Relaxed crystal structures

NaScS2 (R3m), relaxed in r2SCAN+rVV10:
{"group": "R3m", "cell": {"a": 3.723, "c": 20.187}, "sites": [["Na", "3a", 0, 0, 0.169], ["Sc", "3a", 0, 0, -0.0006], ["S", "3a", 0, 0, 0.4045], ["S", "3a", 0, 0, 0.5949]]}

LiScS2 (P-3m1), relaxed in r2SCAN+rVV10:
{"group": "P-3m1", "cell": {"a": 3.641, "c": 6.211}, "sites": [["Li", "1b", 0, 0, 0.5], ["Sc", "1a", 0, 0, 0], ["S", "2d", "1/3", "2/3", 0.2401]]}
